Relaxed structures from a DFT study of Al on Ga's site at the threading screw (c-type) dislocation in GaN (P63mc)

They can include metastable forms and reference structures, such as a clean host or a free molecule. Learned potentials proposed many of the starting structures, and made any amorphous part.

The defect in the dipole's cell (AlGa335N336, charge +2), relaxed in r2SCAN:
672
Lattice="17.5781 -19.2567 2.5678 20.6375 19.2567 -2.5087 0 0 10.3674" pbc="T T T"
N 15.374 13.306 -1.383
N 16.965 10.538 -1.337
N 23.312 10.562 -1.307
N 24.892 13.328 -1.293
N 20.137 10.554 -1.244
N 18.54 13.317 -1.184
N 21.717 13.325 -1.16
N 23.286 16.093 -0.987
Ga 13.754 8.702 -0.914
Ga 26.521 8.727 -0.894
N 20.107 16.086 -0.942
Ga 15.346 11.454 -0.795
Ga 15.352 5.955 -0.658
Ga 24.923 5.986 -0.684
Ga 16.945 8.705 -0.683
Ga 23.33 8.727 -0.672
Ga 24.923 11.474 -0.735
Ga 20.137 8.718 -0.6
Ga 18.535 11.461 -0.617
Ga 21.729 11.47 -0.598
Ga 16.93 14.21 -0.564
Ga 18.546 5.965 -0.512
Ga 21.734 5.979 -0.517
Ga 20.123 14.213 -0.456
Ga 23.316 14.22 -0.508
Ga 23.324 3.244 -0.352
Ga 16.961 3.216 -0.331
Ga 20.146 3.226 -0.284
N 4.247 3.239 -0.242
Ga 18.509 16.956 -0.232
Ga 21.696 16.964 -0.22
Ga 12.197 0.484 0.022
Ga 15.385 0.471 -0.014
Ga 18.567 0.471 -0.003
Ga 21.735 0.483 0.006
Ga 24.872 0.517 -0.015
N 32.809 3.208 0.002
N 7.49 3.226 0.073
N 9.239 0.417 0.22
Ga 2.627 2.288 0.239
Ga 23.376 -2.266 0.38
Ga 5.817 2.288 0.371
Ga 34.461 2.258 0.387
N 28.237 -3.175 0.5
Ga 13.822 -2.282 0.467
N 9.052 5.947 0.511
N 31.231 5.962 0.469
Ga 26.55 -2.248 0.622
Ga 31.265 2.239 0.644
N 29.588 3.199 0.643
N 10.62 8.704 0.7
N 29.657 8.729 0.728
Ga 24.974 -5.023 0.787
N 8.941 -3.147 0.775
N 10.735 3.214 0.834
Ga 32.874 5.019 0.846
N 7.426 -5.926 0.914
Ga 12.241 -5.028 0.894
Ga 10.63 -2.267 0.932
Ga 9.04 2.396 0.891
Ga 7.39 5.037 0.882
N 28.069 5.961 0.923
N 12.223 5.946 0.976
N 13.794 8.699 1.042
Ga 10.65 -7.774 1.132
Ga 26.565 -7.787 1.085
N 26.487 8.729 1.062
Ga 28.143 -5.012 1.196
N 31.357 -3.156 1.168
Ga 8.985 7.782 1.155
N 15.39 11.444 1.158
N 24.899 11.495 1.22
N 5.809 -3.165 1.319
N 26.5 3.174 1.334
Ga 29.718 5.025 1.305
N 15.375 5.921 1.298
N 24.907 5.954 1.272
N 16.966 8.689 1.271
N 23.315 8.72 1.282
N 18.552 11.468 1.337
Ga 9.059 -4.995 1.356
N 13.8 3.137 1.44
Ga 10.584 5.037 1.403
N 18.555 5.934 1.442
N 21.733 5.948 1.437
N 20.14 8.708 1.354
N 21.724 11.481 1.355
N 16.97 14.232 1.39
N 23.305 14.253 1.447
Ga 7.476 -7.774 1.492
Ga 29.738 -7.793 1.452
N 34.505 -3.165 1.53
Ga 29.7 -2.222 1.546
Ga 12.165 7.791 1.541
Ga 28.116 7.803 1.537
N 20.133 14.24 1.497
N 16.974 3.166 1.626
N 23.335 3.184 1.606
Ga 31.321 -5.039 1.694
N 7.162 -0.377 1.683
N 28.209 0.375 1.718
N 20.156 3.179 1.672
Ga 13.757 10.536 1.651
Ga 26.521 10.563 1.71
N 18.537 16.997 1.721
N 21.706 17.003 1.735
Ga 5.871 -5.036 1.783
N 4.161 -0.392 1.818
Ga 28.134 2.313 1.825
Ga 26.532 5.06 1.806
Ga 15.35 7.785 1.84
Ga 24.931 7.811 1.841
Ga 15.369 13.254 1.848
Ga 7.388 -2.262 1.897
N 1.016 -0.409 1.86
N 32.859 -0.373 1.876
N 36.054 -0.41 1.931
N 15.407 0.395 1.941
N 24.964 0.418 1.948
Ga 13.757 5.032 1.87
Ga 16.952 10.528 1.894
Ga 23.332 10.559 1.923
Ga 24.923 13.314 1.935
N 12.233 0.291 1.97
N 18.587 0.418 1.953
N 21.772 0.425 1.964
Ga 18.547 7.792 1.995
Ga 21.739 7.806 1.996
Ga 20.139 10.548 1.987
Ga 18.539 13.289 2.045
N 29.461 -0.281 2.096
Ga 12.231 2.228 2.059
Ga 16.954 5.043 2.094
Ga 23.338 5.062 2.077
Ga 21.729 13.302 2.069
Ga 4.239 -2.283 2.194
Ga 32.893 -2.293 2.167
N 2.618 2.349 2.195
Ga 20.148 5.052 2.157
Ga 23.313 16.054 2.24
N 15.394 -16.031 2.308
N 18.608 -16.024 2.254
N 17.014 -2.336 2.269
N 20.207 -2.326 2.255
N 23.41 -2.322 2.339
Ga 8.799 0.346 2.317
Ga 15.387 2.289 2.313
Ga 24.937 2.32 2.273
N 34.442 2.338 2.348
N 5.804 2.372 2.32
Ga 20.12 16.043 2.286
N 13.832 -2.362 2.418
Ga 18.567 2.3 2.391
Ga 21.752 2.309 2.388
N 17 -13.291 2.501
N 20.212 -13.286 2.512
N 18.613 -5.071 2.477
N 21.812 -5.063 2.531
N 13.789 -13.295 2.65
N 18.609 -10.55 2.602
N 17.01 -7.814 2.622
N 20.213 -7.808 2.612
N 15.417 -5.08 2.573
N 26.638 -2.33 2.603
Ga 2.593 0.461 2.597
Ga 5.71 0.468 2.601
N 31.238 2.416 2.644
N 23.427 -13.292 2.695
N 15.402 -10.554 2.677
N 21.817 -10.548 2.684
N 25.01 -5.048 2.743
Ga 13.845 -0.463 2.74
Ga 17.006 -0.454 2.691
Ga 20.18 -0.446 2.695
Ga 23.36 -0.433 2.723
Ga 26.549 -0.421 2.73
Ga 34.474 0.44 2.7
Ga 31.371 0.547 2.693
Ga 37.648 0.452 2.673
Ga 17.013 -16.975 2.805
N 13.812 -7.817 2.785
N 23.415 -7.801 2.756
N 12.23 -5.093 2.845
N 7.423 5.055 2.836
N 32.849 5.077 2.802
N 25.017 -10.552 2.92
N 12.2 -10.54 2.902
N 10.68 -2.424 2.888
N 8.963 2.261 2.854
N 26.602 -7.797 3.041
Ga 18.615 -3.203 2.97
Ga 21.799 -3.192 3.01
Ga 4.197 3.212 2.984
Ga 15.418 -14.228 3.124
Ga 18.606 -14.221 3.061
N 10.609 -7.774 3.089
Ga 15.445 -3.212 3.054
Ga 10.715 -0.541 3.09
N 9.032 7.767 3.113
Ga 21.791 -14.219 3.152
Ga 17.016 -11.472 3.233
Ga 20.201 -11.466 3.239
Ga 17.027 -5.963 3.195
Ga 20.207 -5.954 3.177
N 28.199 -5.059 3.156
Ga 24.993 -3.169 3.189
Ga 32.886 3.203 3.225
Ga 15.431 -8.722 3.333
Ga 18.613 -8.714 3.251
Ga 21.797 -8.708 3.321
Ga 23.388 -5.944 3.31
N 9.008 -4.997 3.316
Ga 12.307 -3.247 3.349
Ga 7.372 3.18 3.283
N 29.64 5.034 3.265
Ga 13.828 -11.471 3.381
Ga 23.384 -11.467 3.405
N 7.432 -7.757 3.449
N 29.785 -7.798 3.409
Ga 13.854 -5.978 3.371
N 10.628 4.975 3.363
Ga 24.974 -8.711 3.541
N 29.918 -2.481 3.504
N 12.206 7.755 3.498
N 28.071 7.795 3.494
Ga 12.24 -8.707 3.561
Ga 26.553 -5.954 3.613
N 31.411 -5.084 3.643
N 13.791 10.531 3.607
Ga 10.652 -11.466 3.673
Ga 10.656 -5.941 3.716
N 5.842 -4.984 3.741
Ga 28.173 -3.242 3.723
Ga 8.977 5.93 3.735
Ga 31.296 5.952 3.694
N 26.488 10.564 3.666
N 27.991 2.257 3.791
N 13.798 4.989 3.827
N 26.473 5.037 3.762
N 15.379 7.765 3.795
N 24.899 7.8 3.796
N 16.967 10.536 3.847
N 15.379 13.302 3.8
Ga 9.063 -8.697 3.894
Ga 28.149 -8.714 3.875
N 7.427 -2.183 3.855
Ga 29.663 3.225 3.88
N 18.556 7.779 3.947
N 21.728 7.794 3.949
Ga 10.573 8.701 3.928
N 20.138 10.554 3.94
N 23.313 10.562 3.877
N 24.893 13.329 3.891
Ga 29.747 -5.973 4.044
Ga 9.074 -3.182 3.974
N 12.242 2.181 4.005
Ga 10.569 3.15 4.007
N 16.971 5.012 4.048
N 23.312 5.036 4.03
Ga 29.704 8.721 3.955
N 18.541 13.318 3.999
N 21.718 13.325 4.024
Ga 7.473 -5.937 4.142
N 32.97 -2.258 4.117
N 4.251 -2.236 4.149
Ga 29.753 -0.721 4.117
N 20.145 5.025 4.11
N 24.89 2.282 4.226
Ga 12.16 5.939 4.204
Ga 28.112 5.977 4.152
N 20.108 16.087 4.242
N 23.287 16.093 4.197
N 15.387 2.248 4.266
N 18.565 2.264 4.345
N 21.737 2.273 4.342
Ga 13.754 8.701 4.27
Ga 26.522 8.728 4.29
Ga 31.392 -3.317 4.419
Ga 15.348 11.451 4.389
Ga 24.923 11.474 4.449
Ga 5.884 -3.187 4.542
N 2.641 0.498 4.55
N 5.864 0.521 4.539
Ga 15.351 5.953 4.525
Ga 24.925 5.987 4.501
Ga 16.945 8.704 4.501
Ga 23.33 8.727 4.512
N 16.982 -0.489 4.646
N 37.658 0.49 4.628
Ga 26.51 3.264 4.562
Ga 20.137 8.718 4.584
Ga 18.536 11.461 4.567
Ga 21.73 11.47 4.586
Ga 16.932 14.212 4.619
N 13.779 -0.506 4.699
N 20.169 -0.482 4.65
N 23.339 -0.478 4.677
N 26.47 -0.456 4.702
N 31.255 0.402 4.659
N 34.458 0.479 4.657
Ga 13.756 3.208 4.658
Ga 18.547 5.964 4.671
Ga 21.736 5.978 4.667
Ga 20.124 14.213 4.728
Ga 23.317 14.22 4.676
N 17.003 -16.919 4.762
Ga 34.515 -3.226 4.755
Ga 23.33 3.243 4.833
N 18.603 -3.226 4.925
Ga 7.506 -0.439 4.911
Ga 28.007 0.605 4.914
N 4.252 3.233 4.942
Ga 16.961 3.215 4.852
Ga 20.15 3.225 4.9
N 18.605 -14.177 5.015
N 15.395 -3.231 5.011
N 21.813 -3.22 4.967
Ga 4.25 -0.457 5.047
Ga 18.512 16.958 4.952
Ga 21.697 16.964 4.964
N 15.404 -14.183 5.079
N 21.803 -14.17 5.106
N 17.007 -5.967 5.149
N 20.215 -5.963 5.131
Ga 1.046 -0.462 5.088
Ga 32.868 -0.509 5.121
N 10.497 -0.429 5.079
N 17.007 -11.444 5.187
N 20.21 -11.439 5.192
N 18.611 -8.704 5.205
N 25.033 -3.207 5.152
Ga 36.069 -0.475 5.155
Ga 12.214 0.476 5.184
Ga 15.393 0.47 5.165
Ga 18.575 0.471 5.181
Ga 21.749 0.483 5.191
Ga 24.899 0.517 5.161
N 32.808 3.213 5.186
N 13.805 -11.444 5.336
N 15.405 -8.706 5.288
N 21.818 -8.704 5.276
N 13.798 -5.965 5.328
N 23.425 -5.96 5.267
N 12.179 -3.216 5.311
N 7.498 3.223 5.258
N 23.413 -11.451 5.359
Ga 2.629 2.286 5.422
Ga 15.418 -16.06 5.533
Ga 18.599 -16.05 5.482
N 12.2 -8.702 5.517
N 25.019 -8.715 5.497
Ga 17.012 -2.284 5.497
Ga 20.198 -2.279 5.483
N 9.305 0.32 5.463
N 10.609 -11.462 5.63
N 26.627 -5.95 5.572
Ga 23.386 -2.266 5.565
Ga 5.825 2.281 5.551
Ga 34.458 2.263 5.575
Ga 17.012 -13.302 5.73
Ga 20.193 -13.295 5.741
N 10.591 -5.937 5.676
Ga 18.612 -5.036 5.707
N 28.271 -3.155 5.686
Ga 13.833 -2.284 5.651
N 9.051 5.949 5.694
N 31.232 5.969 5.653
Ga 18.608 -10.545 5.833
N 9.02 -8.699 5.85
N 28.199 -8.726 5.832
Ga 20.205 -7.788 5.843
Ga 15.429 -5.04 5.803
Ga 21.799 -5.029 5.76
Ga 26.576 -2.248 5.816
N 29.592 3.222 5.829
Ga 13.836 -13.3 5.876
Ga 23.375 -13.301 5.923
Ga 15.425 -10.547 5.908
Ga 21.793 -10.542 5.913
Ga 17.02 -7.792 5.853
Ga 31.263 2.28 5.869
N 10.619 8.703 5.884
N 29.657 8.732 5.912
Ga 13.835 -7.794 6.016
Ga 23.391 -7.785 5.984
N 29.794 -5.952 6.001
Ga 24.981 -5.018 5.971
N 8.956 -3.151 5.955
N 10.731 3.215 6.005
Ga 32.875 5.027 6.032
Ga 24.978 -10.551 6.147
Ga 12.241 -10.544 6.129
N 7.429 -5.925 6.099
Ga 12.248 -5.035 6.077
Ga 10.652 -2.273 6.087
Ga 9.048 2.395 6.065
Ga 7.392 5.035 6.066
N 28.067 5.966 6.107
N 12.222 5.945 6.16
N 13.794 8.698 6.225
N 26.487 8.732 6.245
Ga 10.651 -7.774 6.316
Ga 26.568 -7.782 6.269
N 31.385 -3.169 6.35
Ga 8.984 7.782 6.338
N 15.391 11.442 6.342
Ga 28.156 -5 6.383
N 24.899 11.497 6.404
Ga 9.064 -4.995 6.539
N 5.812 -3.165 6.502
N 26.514 3.164 6.517
Ga 29.716 5.037 6.494
N 15.376 5.923 6.481
N 24.91 5.951 6.455
N 16.967 8.689 6.454
N 20.141 8.707 6.537
N 23.317 8.72 6.466
N 18.553 11.466 6.52
N 21.726 11.481 6.539
Ga 29.74 -7.792 6.636
N 13.803 3.144 6.618
Ga 10.582 5.037 6.581
N 18.557 5.933 6.626
N 21.736 5.946 6.621
N 16.973 14.228 6.572
N 23.306 14.253 6.63
Ga 7.477 -7.774 6.676
N 34.51 -3.161 6.713
Ga 12.165 7.791 6.724
Ga 28.115 7.807 6.722
N 20.135 14.238 6.681
Ga 29.763 -2.21 6.761
N 16.976 3.167 6.809
N 23.343 3.178 6.79
Ga 13.758 10.536 6.835
Ga 31.33 -5.043 6.882
N 7.172 -0.378 6.872
N 28.341 0.353 6.868
N 20.16 3.177 6.856
Ga 26.522 10.566 6.894
N 18.541 16.995 6.905
N 21.708 17.002 6.918
Ga 5.872 -5.037 6.967
N 1.014 -0.409 7.043
N 4.163 -0.393 6.997
Ga 28.151 2.305 7.029
Ga 26.535 5.057 6.993
Ga 15.351 7.785 7.024
Ga 24.932 7.81 7.025
Ga 15.37 13.254 7.032
Ga 7.395 -2.275 7.076
N 32.814 -0.351 7.093
N 36.048 -0.408 7.113
N 12.245 0.319 7.147
N 15.409 0.4 7.123
N 18.59 0.418 7.137
N 21.783 0.423 7.147
N 24.997 0.406 7.124
Ga 13.758 5.036 7.053
Ga 16.953 10.527 7.078
Ga 23.333 10.559 7.107
Ga 24.924 13.317 7.119
N 29.641 -0.244 7.231
Ga 12.227 2.253 7.235
Ga 18.548 7.791 7.178
Ga 21.74 7.804 7.18
Ga 20.14 10.547 7.17
Ga 18.541 13.287 7.228
Ga 16.956 5.044 7.278
Ga 20.15 5.051 7.341
Ga 23.341 5.058 7.261
Ga 21.73 13.301 7.253
N 18.609 -16.026 7.438
Ga 4.24 -2.284 7.378
N 20.209 -2.326 7.439
Ga 32.903 -2.284 7.356
N 2.62 2.348 7.378
Ga 23.314 16.054 7.424
N 15.392 -16.033 7.49
N 17.013 -2.334 7.453
N 23.415 -2.325 7.523
Ga 8.779 0.358 7.494
Ga 15.387 2.294 7.496
Ga 24.947 2.311 7.458
N 34.442 2.342 7.532
N 5.81 2.37 7.5
Ga 20.123 16.041 7.47
N 13.83 -2.35 7.604
Ga 18.569 2.301 7.574
Ga 21.756 2.308 7.572
N 17 -13.291 7.685
N 20.213 -13.288 7.696
N 18.612 -5.07 7.661
N 21.812 -5.064 7.714
N 13.79 -13.292 7.833
N 18.608 -10.55 7.786
N 17.009 -7.812 7.806
N 20.213 -7.808 7.796
N 15.414 -5.075 7.757
N 26.649 -2.346 7.789
Ga 2.592 0.46 7.78
Ga 5.702 0.469 7.785
N 31.248 2.367 7.833
N 23.427 -13.294 7.881
N 15.402 -10.551 7.862
N 21.817 -10.549 7.868
N 23.414 -7.802 7.939
N 25.01 -5.052 7.925
Ga 13.856 -0.453 7.928
Ga 17.008 -0.452 7.875
Ga 20.185 -0.446 7.879
Ga 23.372 -0.436 7.907
Ga 26.569 -0.443 7.942
Ga 34.463 0.443 7.881
Al 31.352 0.549 7.908
Ga 37.644 0.453 7.856
Ga 17.013 -16.975 7.99
N 13.809 -7.809 7.969
N 12.222 -5.074 8.031
N 8.979 2.226 8.035
N 7.433 5.039 8.019
N 32.845 5.072 7.987
N 25.016 -10.552 8.103
N 12.2 -10.536 8.086
N 10.666 -2.362 8.056
Ga 18.606 -14.222 8.245
N 26.602 -7.799 8.224
Ga 15.443 -3.208 8.239
Ga 18.615 -3.202 8.154
Ga 21.8 -3.192 8.194
Ga 4.2 3.21 8.168
Ga 15.418 -14.228 8.308
Ga 21.792 -14.222 8.336
N 10.608 -7.767 8.273
N 28.2 -5.065 8.34
Ga 10.807 -0.499 8.263
N 9.032 7.763 8.297
Ga 17.015 -11.471 8.417
Ga 20.201 -11.467 8.423
Ga 18.613 -8.713 8.435
Ga 17.025 -5.961 8.378
Ga 20.207 -5.953 8.361
Ga 24.994 -3.174 8.375
Ga 32.876 3.195 8.408
Ga 15.429 -8.718 8.517
Ga 21.796 -8.709 8.505
Ga 23.388 -5.945 8.494
N 9.01 -4.978 8.501
Ga 12.295 -3.227 8.525
Ga 7.374 3.165 8.476
N 10.63 4.973 8.544
N 29.636 5.025 8.454
Ga 13.829 -11.468 8.566
Ga 23.384 -11.468 8.589
N 7.434 -7.751 8.633
N 29.785 -7.8 8.593
Ga 13.849 -5.968 8.555
Ga 12.239 -8.703 8.745
Ga 24.973 -8.712 8.724
N 29.919 -2.486 8.688
N 12.206 7.756 8.681
N 28.069 7.793 8.679
Ga 26.554 -5.956 8.795
N 31.413 -5.087 8.831
N 13.79 10.531 8.79
N 26.487 10.563 8.85
Ga 10.653 -11.461 8.858
Ga 10.652 -5.933 8.902
N 5.843 -4.976 8.925
Ga 28.185 -3.245 8.908
N 26.468 5.034 8.947
Ga 8.98 5.927 8.92
Ga 31.293 5.946 8.879
N 7.424 -2.159 9.036
N 27.965 2.235 8.976
N 13.8 4.991 9.01
N 15.379 7.767 8.979
N 24.898 7.799 8.98
Ga 9.063 -8.694 9.078
Ga 28.149 -8.714 9.058
Ga 29.639 3.209 9.063
N 18.555 7.781 9.131
N 21.727 7.794 9.133
Ga 10.573 8.7 9.111
Ga 29.703 8.719 9.139
Ga 29.748 -5.975 9.227
Ga 9.063 -3.162 9.168
N 12.254 2.189 9.184
Ga 10.606 3.167 9.229
N 16.97 5.013 9.232
N 23.309 5.037 9.213
Ga 7.474 -5.93 9.326
N 32.979 -2.271 9.302
N 4.249 -2.232 9.333
Ga 29.737 -0.709 9.337
N 20.143 5.026 9.294
Ga 28.108 5.973 9.337
N 15.388 2.248 9.45
N 24.877 2.278 9.408
Ga 12.164 5.942 9.388
N 18.562 2.264 9.528
N 21.731 2.274 9.525
Ga 31.388 -3.312 9.598
Ga 5.886 -3.178 9.729
N 2.637 0.5 9.733
N 5.836 0.535 9.716
Ga 26.504 3.251 9.742
N 16.973 -0.489 9.83
N 20.158 -0.483 9.832
N 31.311 0.409 9.798
N 34.485 0.48 9.836
N 37.664 0.49 9.81
Ga 13.762 3.21 9.846
N 17.003 -16.918 9.946
Ga 34.522 -3.233 9.94
N 13.762 -0.5 9.883
N 23.315 -0.48 9.858
N 26.4 -0.479 9.896
N 18.598 -3.226 10.109
Ga 7.473 -0.405 10.115
Ga 28.004 0.505 10.099
N 18.605 -14.177 10.199
N 15.387 -3.228 10.195
N 21.804 -3.223 10.15
Ga 4.242 -0.453 10.235
N 10.426 -0.351 10.221
N 15.404 -14.183 10.263
N 21.805 -14.172 10.289
N 17.003 -5.966 10.332
N 20.212 -5.965 10.315
N 25.014 -3.219 10.335
Ga 1.047 -0.463 10.272
Ga 32.888 -0.508 10.269
Ga 36.079 -0.476 10.338
N 17.006 -11.444 10.37
N 20.21 -11.441 10.376
N 18.61 -8.704 10.388
N 23.415 -11.458 10.543
N 13.803 -11.445 10.52
N 15.403 -8.705 10.471
N 21.817 -8.708 10.459
N 13.792 -5.96 10.511
N 23.419 -5.965 10.451
N 12.156 -3.199 10.487
Ga 15.417 -16.06 10.718
Ga 18.6 -16.051 10.666
N 12.197 -8.702 10.701
N 25.016 -8.72 10.681
Ga 17.006 -2.284 10.681
Ga 20.192 -2.28 10.666
N 10.607 -11.465 10.815
N 26.617 -5.959 10.754
Ga 17.012 -13.302 10.914
Ga 20.195 -13.297 10.925
N 10.587 -5.935 10.86
Ga 18.61 -5.036 10.891
Ga 21.795 -5.031 10.943
Ga 18.608 -10.545 11.016
N 9.019 -8.7 11.034
N 28.197 -8.728 11.015
Ga 17.018 -7.792 11.037
Ga 20.204 -7.79 11.026
Ga 15.425 -5.038 10.987
Ga 13.833 -13.303 11.06
Ga 23.38 -13.309 11.106
Ga 15.424 -10.548 11.091
Ga 21.794 -10.546 11.096
Ga 13.832 -7.792 11.199
Ga 23.388 -7.789 11.168
N 29.787 -5.953 11.184
Ga 24.978 -10.555 11.331
Ga 12.239 -10.545 11.313
